Relaxed surfaces of BaZrF6 (P21/c)

Miller indices refer to the conventional cell with roughly a = 6.5 Å, b = 9.5 Å, c = 9.2 Å, beta = 127.1°. A slab's termination, or an adsorbate's site, needn't be the most stable one. Unless it was free, the lattice is the bulk crystal's, which may come from another functional.

A (10-1) slab (8 Ba, 48 F and 8 Zr atoms), relaxed in r2SCAN+rVV10:
64
Lattice="7.36 0 0 0 9.3947 0 0 0 28.7694" pbc="T T F"
F 4.112 4.087 8.087
F 2.575 8.432 8.431
F 1.446 4.341 8.492
F 1.433 1.456 8.762
F 0.047 7.515 8.81
F 6.482 0.443 9.086
Ba 6.67 3.086 9.506
Zr 1.049 9.071 9.553
Zr 3.01 4.27 9.716
Ba 4.832 7.852 9.778
F 3.929 2.509 10.172
F 4.935 5.104 10.233
F 2.561 6.187 10.227
F 1.542 3.495 10.902
F 2.616 8.993 10.914
F 0.504 1.15 11.171
F 0.095 8.204 11.292
F 5.323 0.334 11.618
F 6.965 5.57 11.666
F 5.776 3.221 12.018
F 3.446 4.433 12.132
F 4.519 6.811 12.161
Ba 3.182 1.743 12.626
Zr 5.363 5.058 12.757
Zr 6.913 0.337 12.899
Ba 1.754 6.457 12.899
F 1.504 9.114 13.382
F 0.419 2.087 13.468
F 6.502 7.89 13.615
F 5.427 0.999 14.061
F 6.816 5.123 14.171
F 4.708 3.546 14.307
F 4.254 5.849 14.463
F 2.146 4.271 14.598
F 3.535 8.396 14.708
F 2.461 1.505 15.154
F 1.183 7.307 15.301
F 0.098 0.281 15.387
Ba 7.208 2.938 15.87
Zr 2.049 9.057 15.87
Zr 3.599 4.337 16.013
Ba 5.78 7.651 16.143
F 4.443 2.584 16.609
F 5.516 4.962 16.638
F 3.186 6.174 16.752
F 1.997 3.824 17.104
F 3.639 9.061 17.151
F 1.507 1.191 17.477
F 1.098 8.244 17.599
F 6.346 0.402 17.856
F 0.061 5.9 17.867
F 6.402 3.208 18.543
F 4.028 4.291 18.537
F 5.034 6.886 18.597
Ba 4.13 1.543 18.992
Zr 5.953 5.125 19.054
Zr 0.554 0.324 19.216
Ba 2.293 6.309 19.263
F 2.481 8.951 19.683
F 1.556 1.88 19.959
F 0.169 7.938 20.008
F 6.387 0.963 20.339
F 0.157 5.054 20.278
F 4.85 5.308 20.683

A (12-1) slab (12 Ba, 72 F and 12 Zr atoms), relaxed in r2SCAN+rVV10 with the first 36 atoms held:
96
Lattice="7.36 0 0 -1.6023 15.8903 0 0 0 28.579" pbc="T T F"
F 3.193 11.53 12.032
F 0.857 5.379 12.183
F 4.099 15.68 12.608
F 1.764 9.528 12.758
F 4.623 2.572 12.894
F 0.82 12.069 13.102
F -1.263 13.883 13.175
F -0.186 3.335 13.29
F 3.093 7.318 13.304
F 0.714 0.647 13.444
F 5.189 10.778 13.42
Zr 6.159 1.463 13.649
Zr 3.679 9.478 13.598
F 1.109 14.988 13.744
Ba 5.715 5.759 13.788
F 2.94 4.903 13.934
Ba 3.323 13.486 13.947
F 0.543 7.466 14.151
F 5.215 8.424 14.428
Ba 2.435 2.405 14.631
F 2.818 10.987 14.645
F 4.649 0.903 14.835
Ba 0.043 10.132 14.791
Zr -0.402 14.427 14.93
Zr 2.079 6.413 14.981
F 5.044 15.243 15.135
F 0.569 5.112 15.159
F 2.664 8.572 15.275
F 5.944 12.555 15.289
F 7.02 2.008 15.404
F 4.938 3.821 15.477
F 1.134 13.318 15.685
F 3.994 6.362 15.821
F 1.658 0.211 15.971
F 4.901 10.512 16.396
F 2.565 4.36 16.547
F 3.294 14.211 7.872
F 4.84 5.043 8.856
F 0.798 14.552 8.953
F 3.846 7.696 9.246
F 6.332 8.251 9.317
F 6.991 3.064 9.408
F 2.319 12.357 9.536
F 5.64 0.184 9.621
F -0.051 5.765 9.732
Zr 2.681 14.547 9.657
F 2.061 4.169 9.965
Zr 5.379 6.582 9.986
F 2.097 10.021 10.137
Ba 4.875 10.825 10.063
Ba 4.319 2.715 10.189
F -0.353 12.51 10.384
F 3.301 0.319 10.543
F 4.363 13.602 10.508
Ba 1.639 7.521 10.837
Ba -0.896 15.256 10.934
Zr 0.451 3.735 11.077
F 3.896 6.075 11.245
Zr 1.26 11.56 11.196
F 5.859 4.52 11.342
F -0.236 10.195 11.299
F 1.771 13.714 11.447
F 6.73 1.831 11.512
F 6.28 7.223 11.708
F 4.152 9.001 11.69
F 1.909 2.517 11.83
F 3.849 13.373 16.749
F 1.605 6.889 16.889
F -0.522 8.668 16.871
F 3.987 2.176 17.132
F -0.972 14.06 17.067
F -0.101 11.37 17.237
F 5.993 5.695 17.28
F 1.862 9.815 17.334
Zr 4.498 4.33 17.383
Zr 5.306 12.155 17.502
Ba 6.654 0.634 17.645
Ba 4.119 8.369 17.742
F 2.457 15.571 18.036
F 1.395 2.288 18.071
F 6.111 3.381 18.195
F 3.661 5.869 18.442
Ba 1.439 13.175 18.39
Ba 0.883 5.065 18.516
Zr 0.379 9.308 18.593
F 3.697 11.721 18.614
F 5.809 10.125 18.847
Zr 3.076 1.343 18.922
F 3.439 3.533 19.043
F 0.118 15.706 18.958
F -1.233 12.827 19.171
F -0.574 7.64 19.262
F 1.912 8.194 19.333
F 4.96 1.338 19.626
F 0.918 10.847 19.723
F 2.463 1.679 20.707

A (11-1) slab (8 Ba, 48 F and 8 Zr atoms), relaxed in r2SCAN+rVV10 with the first 28 atoms held:
64
Lattice="7.36 0 0 -0.8011 11.3719 0 0 0 27.1506" pbc="T T F"
F 4.623 9.722 11.403
F -0.186 10.573 11.521
F 3.741 0.894 11.607
F 3.465 4.8 11.649
Zr 2.88 2.666 12.091
F 5.702 7.003 12.06
Zr 6.159 8.928 12.483
F 0.714 8.09 12.563
F 1.37 1.499 12.692
F 4.795 2.898 12.9
Ba 2.435 10.142 13.097
F 0.34 5.497 13.194
F 5.739 0.388 13.422
F 2.711 6.728 13.361
F 2.422 3.763 13.729
F 4.649 8.794 13.789
F -0.34 10.025 13.957
Ba 4.925 5.38 14.054
F 3.366 1.253 14.251
F 6.791 2.652 14.459
F 6.646 7.433 14.588
Zr 1.201 6.595 14.667
Zr 5.281 1.484 15.06
F 1.658 8.52 15.091
F 4.42 3.257 15.544
F 3.895 10.723 15.502
F 0.186 4.95 15.629
F 2.737 5.801 15.748
F -0.505 9.326 7.907
F 4.892 4.127 8.059
F 1.981 10.226 8.139
Ba 4.29 8.978 8.914
F 2.397 4.817 8.972
F 5.583 6.476 9.082
Zr 0.411 10.284 9.4
F 5.796 11.09 9.362
F 1.516 0.836 9.683
Zr 4.278 5 9.65
F 3.289 6.872 10.014
F 3.919 2.913 10.241
F 6.738 8.569 10.323
F 1.918 9.391 10.479
Ba 0.724 6.053 10.638
F 5.994 4.409 10.714
F 1.279 3.437 11.086
Ba 6.536 1.704 11.177
Ba 1.625 2.446 15.973
F 6.883 0.714 16.065
F 1.366 11.113 16.437
Ba 6.636 9.469 16.512
F 5.443 6.131 16.672
F 0.622 6.954 16.827
F 4.242 1.238 16.91
F 4.071 8.651 17.137
F 6.645 3.314 17.467
Zr 3.082 10.523 17.5
F 1.564 4.433 17.789
Zr 6.949 5.238 17.75
F 1.777 9.046 18.069
Ba 3.07 6.545 18.237
F 4.963 10.705 18.178
F 5.379 5.296 19.012
F 3.269 0.024 19.091
F 0.505 6.197 19.244

A (010) slab (8 Ba, 48 F and 8 Zr atoms), relaxed in r2SCAN+rVV10:
64
Lattice="6.4577 0 0 0.9131 7.3032 0 0 0 34.0631" pbc="T T F"
F 2.64 3.669 7.85
F 4.736 5.448 8.547
F 2.817 1.107 8.585
Ba 2.292 6.287 8.572
F 6.888 4.027 8.804
F 0.494 1.344 9.502
Zr 2.031 2.72 9.5
F 4.522 2.863 9.643
F 2.765 4.511 10.336
Zr 5.374 4.634 10.275
F 6.901 6.049 10.431
F 4.428 6.307 10.944
F 0.515 3.418 11.087
F 2.667 2.002 11.285
Ba 5.137 1.067 11.68
F 4.688 3.864 12.044
F 1.006 0.155 12.589
Ba 2.331 4.611 12.995
F 6.363 5.709 13.217
F 4.197 7.017 13.52
F 0.744 2.569 13.659
F 3.224 2.293 14.234
Zr 1.699 0.935 14.325
F 5.543 0.785 14.382
Zr 5.675 6.252 15.025
F 1.848 6.412 14.987
F 4.151 4.895 15.095
F 6.631 4.606 15.654
F 3.184 0.188 15.844
F 1.026 1.51 16.143
Ba 5.034 2.575 16.381
F 6.381 7.033 16.763
F 2.695 3.381 17.3
Ba 2.262 6.227 17.682
F 4.711 5.161 17.92
F 6.87 3.839 18.22
F 2.946 0.954 18.409
F 0.466 1.243 18.968
Zr 1.989 2.6 19.038
F 4.621 2.76 19.077
F 2.771 4.436 19.681
Zr 5.384 4.587 19.738
F 6.91 5.945 19.829
F 4.429 6.221 20.404
F 0.511 3.366 20.543
F 2.678 2.057 20.846
Ba 5.103 0.959 21.068
F 4.691 3.807 21.474
F 1.003 0.212 22.019
Ba 2.365 4.718 22.384
F 6.353 5.653 22.778
F 4.201 7.07 22.976
F 0.743 2.655 23.119
F 3.215 2.397 23.632
F 5.538 0.859 23.728
Zr 1.688 0.982 23.789
F 1.75 6.515 24.42
F 4.18 4.995 24.561
Zr 5.717 6.371 24.563
F 3.203 0.376 25.259
F 1.05 1.796 25.516
Ba 5.064 2.636 25.491
F 6.502 4.758 25.478
F 5.413 0.017 26.214

A (11-1) slab (8 Ba, 48 F and 8 Zr atoms), relaxed in r2SCAN+rVV10 with the first 24 atoms held:
64
Lattice="7.36 0 0 -0.8011 11.3719 0 0 0 26.3299" pbc="T T F"
F 2.565 4.863 11.194
F 5.99 6.262 11.402
F 5.845 11.043 11.531
Zr 0.4 10.206 11.61
F 1.658 0.759 12.033
Zr 4.48 5.095 12.002
F 3.895 2.961 12.445
F 3.619 6.868 12.487
F 6.745 8.561 12.572
F 1.936 9.412 12.691
Ba 0.844 6.109 12.91
F 6.016 4.379 13.136
F 1.344 3.383 13.194
Ba 6.516 1.652 13.42
F 4.623 9.722 13.639
F 3.741 0.894 13.843
F -0.186 10.573 13.758
F 3.465 4.8 13.885
Zr 2.88 2.666 14.327
F 5.702 7.003 14.297
Zr 6.159 8.928 14.72
F 0.714 8.09 14.799
F 1.37 1.499 14.928
F 4.795 2.898 15.136
F 3.098 6.822 7.583
F 0.497 6.421 7.876
F 7.088 2.48 8.326
Ba 5.769 4.837 8.262
F 2.998 4.311 8.427
F 4.645 1.991 8.497
F 4.764 10.703 8.972
Zr 2.086 6.024 9.057
F 0.703 0.34 9.519
Zr 6.159 1.12 9.566
F 0.632 4.702 9.67
F 4.062 6.342 9.87
Ba 2.433 2.26 10.065
F -0.486 9.127 10.197
F 4.961 3.915 10.425
F 1.976 10.342 10.363
F 1.706 7.378 10.476
F 4.673 1.058 10.919
F 7.06 2.305 10.97
Ba 4.18 8.985 10.995
Ba 2.379 10.148 15.335
F 0.3 5.456 15.36
F 2.687 6.703 15.41
F 5.655 0.383 15.854
F 2.399 3.847 15.905
F 4.583 8.791 15.967
F -0.315 10.007 16.133
Ba 4.927 5.501 16.265
F 3.298 1.42 16.46
F 6.728 3.059 16.66
Zr 1.201 6.642 16.764
F 6.657 7.421 16.811
Zr 5.274 1.738 17.273
F 1.795 8.43 17.358
F 2.715 5.77 17.833
F 4.362 3.451 17.903
F 0.272 5.281 18.004
Ba 1.591 2.925 18.068
F 6.863 1.341 18.453
F 4.262 0.939 18.747

A (10-1) slab (12 Ba, 72 F and 12 Zr atoms), relaxed in r2SCAN+rVV10 with the first 42 atoms held:
96
Lattice="7.36 0 0 0 9.3947 0 0 0 35.1772" pbc="T T F"
F 0.462 2.086 13.424
F 6.503 7.914 13.56
F 5.45 0.974 13.98
F 6.817 5.093 14.08
F 4.696 3.532 14.308
F 4.267 5.863 14.462
F 2.145 4.302 14.689
F 3.512 8.421 14.79
F 2.459 1.481 15.209
F 1.141 7.309 15.345
F 0.087 0.299 15.406
Ba 7.317 3 15.851
Zr 2.002 9.046 15.944
Zr 3.681 4.349 16.029
Ba 5.726 7.697 16.122
F 4.542 2.612 16.628
F 5.596 4.996 16.567
F 3.223 6.178 16.764
F 2.171 3.723 17.183
F 3.538 8.999 17.284
F 1.416 1.165 17.512
F 0.987 8.229 17.666
F 6.226 0.395 17.893
F 0.233 5.671 17.994
F 6.54 3.217 18.413
F 5.221 6.783 18.549
F 4.167 4.398 18.61
Ba 4.037 1.698 19.055
Zr 6.082 5.046 19.148
Zr 0.402 0.348 19.233
Ba 2.447 6.395 19.326
F 1.263 2.086 19.832
F 2.317 9.096 19.771
F 7.304 7.914 19.968
F 6.251 0.974 20.387
F 0.258 5.093 20.488
F 5.497 3.532 20.716
F 5.068 5.863 20.869
F 2.946 4.302 21.097
F 4.313 8.421 21.198
F 3.261 1.481 21.617
F 1.942 7.309 21.753
F 4.096 4.113 8.106
F 2.609 8.425 8.396
F 1.409 4.33 8.464
F 1.432 1.457 8.701
F 0.075 7.509 8.773
F 6.493 0.426 9.043
Ba 6.628 3.063 9.478
Zr 1.075 9.071 9.505
Zr 2.951 4.269 9.714
Ba 4.852 7.83 9.769
F 3.858 2.508 10.178
F 2.529 6.187 10.224
F 4.883 5.074 10.283
F 1.464 3.542 10.893
F 2.637 9.015 10.869
F 0.53 1.162 11.112
F 0.125 8.213 11.249
F 5.353 0.347 11.547
F 6.899 5.628 11.62
F 5.759 3.215 12
F 3.389 4.411 12.165
F 4.456 6.82 12.159
Ba 3.207 1.706 12.646
Zr 5.317 5.058 12.717
Zr 6.947 0.346 12.833
Ba 1.693 6.431 12.914
F 1.508 9.096 13.364
F 0.895 0.299 21.813
Ba 0.71 2.964 22.263
Zr 2.817 9.049 22.344
Zr 4.446 4.337 22.46
Ba 6.556 7.689 22.531
F 5.307 2.575 23.018
F 6.374 4.983 23.012
F 4.004 6.18 23.177
F 2.865 3.766 23.557
F 4.411 9.048 23.631
F 2.279 1.181 23.929
F 1.873 8.233 24.066
F 7.126 0.379 24.308
F 0.94 5.852 24.284
F 4.88 4.321 24.894
F 7.234 3.208 24.953
F 5.905 6.887 25
Ba 4.912 1.564 25.408
Zr 6.812 5.125 25.464
Zr 1.329 0.323 25.673
Ba 3.136 6.332 25.699
F 3.271 8.968 26.135
F 2.328 1.886 26.404
F 0.971 7.938 26.476
F 0.994 5.065 26.713
F 7.155 0.97 26.781
F 5.667 5.282 27.072

A (12-1) slab (20 Ba, 120 F and 20 Zr atoms), relaxed in r2SCAN+rVV10 with the first 64 atoms held:
160
Lattice="7.36 0 0 -1.6023 15.8903 0 0 0 36.1559" pbc="T T F"
F 5.215 8.424 14.428
Ba 2.435 2.405 14.631
F 2.818 10.987 14.645
F 4.649 0.903 14.835
Ba 0.043 10.132 14.791
Zr -0.402 14.427 14.93
Zr 2.079 6.413 14.981
F 5.044 15.243 15.135
F 0.569 5.112 15.159
F 2.664 8.572 15.275
F 5.944 12.555 15.289
F 7.02 2.008 15.404
F 4.938 3.821 15.477
F 1.134 13.318 15.685
F 3.994 6.362 15.821
F 1.658 0.211 15.971
F 4.901 10.512 16.396
F 2.565 4.36 16.547
F 3.822 13.295 16.682
F 1.621 6.901 16.891
F -0.462 8.715 16.964
F 3.895 2.15 17.093
F -0.987 14.057 17.078
F 5.99 5.61 17.209
F -0.087 11.37 17.233
Zr 4.48 4.31 17.386
Zr 5.358 12.186 17.437
F 1.91 9.82 17.532
Ba 6.516 0.591 17.576
Ba 4.124 8.318 17.736
F 2.139 15.625 17.722
F 1.344 2.298 17.939
F 6.016 3.256 18.217
F 3.619 5.819 18.434
Ba 1.634 13.127 18.42
Ba 0.844 4.964 18.58
F 3.848 11.625 18.624
Zr 0.4 9.259 18.719
Zr 2.88 1.245 18.769
F 5.845 10.075 18.923
F -0.233 15.834 18.947
F 3.465 3.404 19.063
F -0.615 7.387 19.078
F -1.141 12.73 19.192
F 4.137 14.543 19.265
F 1.936 8.15 19.473
F 4.795 1.194 19.609
F 0.857 10.933 19.759
F 5.702 5.344 20.185
F 1.764 15.083 20.335
F 4.623 8.127 20.471
F 2.422 1.733 20.679
F 0.34 3.547 20.752
F -0.186 8.889 20.866
F 3.093 12.873 20.881
F 6.791 0.442 20.997
F 0.714 6.202 21.021
Zr 6.159 7.018 21.225
Zr 3.679 15.032 21.175
F 2.711 4.652 21.32
Ba 5.715 11.313 21.365
Ba 4.925 3.15 21.524
F 2.94 10.457 21.511
F 0.543 13.02 21.728
F 3.311 14.183 7.874
F 4.967 4.984 8.864
F 0.81 14.523 8.948
F -0.688 8.005 9.23
F 4.11 7.738 9.277
F -0.207 2.982 9.433
F 2.33 12.328 9.522
F 5.665 0.147 9.618
Zr 2.691 14.513 9.658
F 0.127 5.599 9.792
F 2.228 4.131 10.032
Zr 5.563 6.505 9.989
F 2.158 9.986 10.106
Ba 4.866 10.843 10.083
Ba 4.436 2.645 10.193
F -0.34 12.483 10.381
F 3.326 0.285 10.533
F 4.374 13.576 10.514
Ba 1.783 7.473 10.795
Ba -0.879 15.247 10.924
Zr 0.57 3.723 11.098
F -0.219 10.13 11.189
Zr 1.268 11.503 11.17
F 5.96 4.496 11.347
F 4.046 6.1 11.267
F 1.777 13.672 11.443
F 6.76 1.807 11.532
F 6.435 7.188 11.702
F 4.183 8.995 11.721
F 1.966 2.438 11.842
F 3.197 11.515 12.015
F 1.023 5.355 12.229
F 4.04 15.695 12.599
F 1.771 9.54 12.714
F 4.656 2.601 12.899
F 0.767 11.991 13.06
F -1.267 13.881 13.159
F -0.099 3.305 13.28
F 3.068 7.343 13.308
F 5.195 10.773 13.398
F 0.711 0.59 13.451
Zr 6.183 1.464 13.647
Zr 3.675 9.472 13.619
F 1.117 14.959 13.742
Ba 5.725 5.739 13.784
Ba 3.317 13.5 13.934
F 2.973 4.904 13.96
F 0.536 7.484 14.202
F 5.222 13.961 21.954
F 4.387 0.65 22.196
Ba 2.441 7.945 22.222
F 4.64 6.486 22.414
Ba 0.033 15.706 22.372
Zr 1.177 4.091 22.509
Zr 2.083 11.973 22.536
F 6.649 4.965 22.705
F 0.563 10.671 22.758
F 2.689 14.102 22.847
F 0.099 2.249 22.876
F -0.335 7.564 22.997
F 4.991 9.453 23.096
F 2.704 2.954 23.257
F 3.986 11.905 23.442
F 1.718 5.75 23.557
F 6.337 0.2 23.927
F 2.561 9.93 24.141
F 5.394 3.117 24.314
F 1.575 12.45 24.435
F -0.677 14.256 24.454
F 0.6 3.748 24.624
F 3.981 7.772 24.713
F 1.4 1.059 24.809
F 1.712 15.345 24.889
Zr 4.489 9.942 24.986
F 5.977 11.315 24.966
Zr 6.79 1.831 25.058
Ba 6.637 6.197 25.232
Ba 3.974 13.972 25.36
F 4.034 5.269 25.623
F 1.383 7.869 25.641
F 6.097 8.962 25.775
Ba 2.924 2.909 25.963
F 3.6 11.459 26.05
F 5.132 1.424 26.124
Ba 0.892 10.601 26.073
Zr 0.195 14.939 26.167
F 5.631 15.845 26.363
F 1.695 5.407 26.538
Zr 3.067 6.932 26.498
F 3.428 9.116 26.634
F 0.207 2.572 26.723
F -0.914 13.439 26.926
F 1.648 13.707 26.879
F 4.948 6.922 27.207
F 2.393 0.571 27.292
F 2.447 7.262 28.282

A (010) slab (12 Ba, 72 F and 12 Zr atoms), relaxed in r2SCAN+rVV10 with the first 38 atoms held:
96
Lattice="6.4577 0 0 0.9131 7.3032 0 0 0 43.4578" pbc="T T F"
F 1.024 1.543 16.164
Ba 5.036 2.632 16.38
F 6.376 7.085 16.768
F 2.69 3.434 17.295
Ba 2.264 6.283 17.683
F 4.709 5.195 17.9
F 6.865 3.874 18.215
F 2.947 1.012 18.406
F 0.469 1.296 18.985
Zr 1.989 2.654 19.032
F 4.611 2.816 19.081
F 2.76 4.487 19.679
Zr 5.382 4.65 19.729
F 6.902 6.007 19.776
F 4.424 6.291 20.354
F 0.506 3.429 20.545
F 2.662 2.108 20.861
Ba 5.107 1.02 21.078
F 4.681 3.869 21.466
F 0.995 0.218 21.992
Ba 2.335 4.671 22.38
F 6.347 5.76 22.597
F 4.192 7.081 22.912
F 0.738 2.64 23.104
Zr 1.696 0.998 23.729
F 3.217 2.356 23.682
F 5.532 0.835 23.779
Zr 5.675 6.305 24.426
F 1.838 6.468 24.377
F 4.154 4.947 24.473
F 6.632 4.664 25.052
F 3.179 0.222 25.243
F 1.024 1.543 25.558
Ba 5.036 2.632 25.775
F 6.376 7.085 26.163
F 2.69 3.434 26.689
Ba 2.264 6.283 27.077
F 4.709 5.195 27.294
F 2.638 3.714 7.859
F 2.823 1.151 8.607
F 4.734 5.493 8.556
Ba 2.291 6.334 8.579
F 6.886 4.074 8.815
F 0.494 1.392 9.507
Zr 2.031 2.767 9.511
F 4.516 2.914 9.654
F 2.757 4.561 10.345
Zr 5.373 4.684 10.285
F 6.901 6.098 10.44
F 4.426 6.357 10.951
F 0.508 3.463 11.099
F 2.662 2.057 11.302
Ba 5.132 1.119 11.685
F 4.684 3.917 12.054
F 1.002 0.213 12.597
Ba 2.323 4.661 13.003
F 6.358 5.764 13.221
F 4.192 7.073 13.525
F 0.736 2.625 13.684
F 3.219 2.345 14.243
Zr 1.695 0.986 14.335
F 5.539 0.836 14.388
Zr 5.671 6.305 15.031
F 1.847 6.462 14.99
F 4.149 4.946 15.093
F 6.631 4.659 15.656
F 3.181 0.238 15.849
F 6.867 3.889 27.609
F 2.946 1.008 27.802
F 0.463 1.295 28.365
Zr 1.985 2.653 28.427
F 4.619 2.81 28.468
F 2.767 4.487 29.07
Zr 5.381 4.638 29.123
F 6.904 5.997 29.215
F 4.422 6.276 29.774
F 0.507 3.421 29.933
F 2.673 2.112 30.237
Ba 5.096 1.009 30.455
F 4.687 3.865 30.861
F 0.998 0.266 31.404
Ba 2.36 4.77 31.773
F 6.348 5.709 32.156
F 4.193 7.114 32.359
F 0.741 2.705 32.507
F 3.215 2.446 33.018
F 5.53 0.909 33.113
Zr 1.687 1.032 33.173
F 1.744 6.566 33.804
Zr 5.716 6.419 33.947
F 4.179 5.043 33.951
F 3.2 0.422 34.643
F 1.048 1.842 34.902
Ba 5.063 2.682 34.879
F 6.508 4.802 34.851
F 5.41 0.063 35.599

A (120) slab (20 Ba, 120 F and 20 Zr atoms), relaxed in r2SCAN+rVV10:
160
Lattice="9.1695 0 0 -1.3598 13.9311 0 0 0 34.9757" pbc="T T F"
F 3.192 2.321 8.052
F 2.324 9.793 8.737
F 2.542 13.602 9.156
F -0.618 9.414 9.347
F 1.594 0.693 9.624
F 5.569 1.586 9.727
Zr 3.544 1.619 9.796
F 3.758 7.243 9.832
F 6.79 7.371 9.785
F -0.093 2.954 9.946
F 1.316 7.553 9.857
F 8.297 0.121 9.997
Ba 0.548 11.781 10.003
F -0.387 5.833 10.079
F 4.112 3.592 10.334
Zr 2.924 8.961 10.418
Ba 6.746 4.254 10.527
Zr -0.664 7.844 10.571
F 2.91 11.105 10.83
F 4.805 9.429 10.905
Ba 4.705 12.98 10.856
Zr 0.148 1.386 11.164
F 2.097 2.407 11.224
Ba 2.19 5.309 11.256
F 1.058 9.441 11.323
F 7.397 11.672 11.302
F 3.896 0.503 11.543
F 7.469 2.058 11.711
F -0.155 13.644 11.92
F 7.716 9.013 12.01
F 7.126 6.39 12.162
F 2.925 7.906 12.224
F 0.319 7.06 12.317
F -0.089 4.492 12.435
F 4.644 5.554 12.601
F 6.603 13.778 12.637
F 0.311 11.398 12.935
F 5.626 11.201 13.041
F 0.492 1.885 13.122
Ba 5.487 8.337 13.242
F 6.721 4.07 13.278
Zr 7.605 12.062 13.288
F 4.04 13.295 13.449
F 4.925 2.409 13.497
F 2.85 4.05 13.54
F 3.27 10.387 13.504
Zr 8.221 5.686 13.814
Ba 2.89 0.75 13.935
Ba 1.014 9.053 14.104
Zr 4.744 4.296 14.206
F 7.966 7.617 14.387
F 0.92 6.015 14.502
F -0.714 13.412 14.521
F 7.739 10.523 14.594
Ba 7.531 1.613 14.691
F 6.237 5.861 14.745
Zr 4.135 11.718 14.729
F 3.494 7.981 14.897
F 6.111 12.575 14.932
F 2.274 12.39 15.048
F 8.396 4.261 15.268
F 5.148 10.019 15.397
F 3.381 2.792 15.667
F 3.911 5.42 15.656
F 5.793 3.472 15.822
F 5.225 0.876 15.872
F 0.789 1.957 16.138
F 2.723 10.153 16.115
F 5.562 7.797 16.547
F 1.746 7.496 16.581
F 2.882 0.388 16.747
Ba 1.589 4.636 16.705
F 4.378 12.195 16.692
F 0.091 9.541 16.774
F -0.646 6.638 16.933
Zr 3.692 8.442 16.856
F 8.202 0.31 16.958
F -0.229 12.578 17.075
Zr 4.372 1.963 17.338
Ba 6.881 10.964 17.284
Zr 0.893 0.575 17.637
Ba 6.193 5.505 17.692
F 4.134 3.891 17.901
F 6.232 2.228 18.018
F 4.551 9.831 18.043
Zr 0.213 8.027 18.12
F 2.383 2.15 18.228
F 3.814 6.928 18.202
F 8.696 4.273 18.284
Ba 2.315 11.833 18.27
F 7.513 8.672 18.428
F 2.159 8.973 18.395
F 4.476 0.58 18.837
F 1.182 6.316 18.861
F 0.04 1.662 19.104
F 7.281 12.997 19.154
F -0.006 11.049 19.32
F 0.524 13.677 19.309
F 7.926 6.45 19.579
F 4.679 12.208 19.708
F 1.631 4.079 19.927
F 6.963 3.894 20.044
F 0.41 8.488 20.079
Zr -0.23 4.751 20.246
F 6.837 10.608 20.231
Ba 6.903 0.925 20.285
F 5.336 5.945 20.381
F 4.619 3.057 20.455
F 2.985 10.454 20.474
F 5.108 8.852 20.589
Zr -0.839 12.173 20.77
Ba 2.891 7.416 20.872
Ba 2.375 1.787 21.041
Zr 4.853 10.783 21.162
F 1.055 12.418 21.435
F 0.339 0.128 21.479
F -0.135 3.174 21.526
F 0.635 6.082 21.471
Zr 5.469 4.407 21.688
Ba 7.587 8.132 21.734
F 6.353 12.399 21.698
F 4.773 0.653 21.854
F 7.448 5.268 21.934
F 3.594 5.071 22.041
F 6.471 2.69 22.338
F -0.739 10.915 22.375
F 3.994 11.977 22.541
F 3.586 9.408 22.659
F 0.98 8.562 22.752
F 5.948 10.079 22.814
F 5.359 7.456 22.966
F 4.06 2.825 23.056
F 6.965 0.48 23.265
F 1.369 2.034 23.433
F 5.678 4.796 23.674
F 2.847 7.028 23.653
Ba 1.715 11.159 23.72
F 3.168 0.13 23.752
Zr 5.116 1.151 23.812
Ba 8.37 3.489 24.119
F 0.995 5.364 24.146
F 8.269 7.04 24.071
Zr 4.568 8.625 24.405
Ba 6.329 12.215 24.448
Zr 0.981 7.508 24.558
F -0.207 12.876 24.642
F 4.292 10.636 24.896
F 6.137 2.417 24.979
Ba 3.356 4.688 24.973
F 3.998 13.515 25.029
F 2.589 8.915 25.119
F 0.147 9.226 25.144
Zr 1.721 0.918 25.18
F 8.865 0.951 25.249
F 6.285 9.097 25.191
F 3.67 1.845 25.351
F 4.523 7.054 25.629
F 1.363 2.866 25.82
F 1.581 6.676 26.238
F 2.073 0.217 26.924
